Relaxed structures from a DFT study of the aqueous cleavage of the In-O bond of In(OH)2(H2O)-OSn(OH)3 (a cluster model of an oxide of In, Ga, Zn or Sn, such as IGZO or ITO) by HF; 3 further explicit waters

They can include metastable forms and fragments. Learned potentials proposed many of the starting structures.

The reactants' complex (1 F, 14 H, 1 In, 10 O and 1 Sn atoms, singlet), relaxed in B3LYP-D4 in a continuum of water:
27
pbc="F F F"
O 0.391 -2.214 -0.344
Sn -1.582 -1.926 -0.011
O -2.248 -3.191 -1.462
O -2.346 -0.233 -0.82
O -0.9 -0.675 1.556
In 0.395 1.063 1.4
O 0.203 1.843 3.27
O -0.656 1.721 -0.372
O 1.89 -0.298 0.607
F 3.166 1.335 -0.88
O -2.572 -2.911 1.422
O 1.087 1.874 -2.352
O 1.9 2.658 0.863
H 0.559 -2.72 -1.154
H -1.917 -2.929 -2.336
H -2.715 -0.388 -1.705
H -0.385 1.278 3.796
H -0.025 1.791 -1.156
H 1.42 -1.06 0.147
H 2.458 0.2 -0.06
H -1.546 -0.592 2.275
H -1.344 1.027 -0.624
H -3.086 -3.64 1.039
H 0.947 1.17 -3.003
H 1.934 1.639 -1.881
H 2.518 2.255 0.168
H 2.455 2.921 1.616

The products' complex (1 F, 14 H, 1 In, 10 O and 1 Sn atoms, singlet), relaxed in B3LYP-D4 in a continuum of water:
27
pbc="F F F"
O 1.202 -1.489 2.258
Sn 1.852 -0.608 0.516
O 2.158 0.337 -1.296
O 0.646 -1.921 -0.465
O 1.233 1.194 1.232
In -1.751 1.298 -1.104
O -3.62 1.176 -1.935
O 0.061 1.356 -2.323
O -1.369 1.036 1.004
F -1.562 3.344 -0.857
O 3.796 -1.067 0.687
O -1.499 -1.365 2.12
O -1.592 -0.917 -1.301
H 1.551 -1.033 3.041
H 2.568 -0.253 -1.948
H 0.383 -2.646 0.126
H -3.988 2.068 -2.029
H 0.909 0.932 -1.907
H -0.384 1.193 1.162
H -1.531 0.119 1.385
H 1.527 1.916 0.653
H 0.303 2.265 -2.566
H 3.95 -1.599 1.485
H -1.889 -1.343 3.007
H -0.517 -1.458 2.264
H -1.731 -1.222 -2.212
H -0.707 -1.312 -0.995

An intermediate (1 F, 14 H, 1 In, 10 O and 1 Sn atoms, singlet), relaxed in B3LYP-D4 in a continuum of water:
27
pbc="F F F"
O -2.123 -2.393 -2.199
Sn -1.223 -1.522 -0.592
O -2.654 -0.099 -0.529
O -1.253 -3.112 0.628
O -0.313 -0.484 0.987
In 0.338 1.59 1.184
O 1.018 3.553 1.143
O 2.372 0.674 1.553
O 0.913 1.489 -1.019
F -0.202 1.463 3.188
O 0.497 -1.061 -1.577
O 2.776 -1.342 -0.115
O -1.769 2.124 0.529
H -1.636 -3.181 -2.489
H -3.264 -0.149 -1.282
H -1.71 -3.853 0.198
H 0.799 3.985 1.982
H 3.094 1.31 1.42
H 0.789 0.558 -1.362
H 0.351 2.056 -1.571
H -0.584 -0.822 1.855
H 2.562 -0.099 0.937
H 0.484 -1.361 -2.5
H 2.75 -2.194 0.348
H 1.96 -1.327 -0.676
H -2.18 1.334 0.059
H -1.792 2.863 -0.1
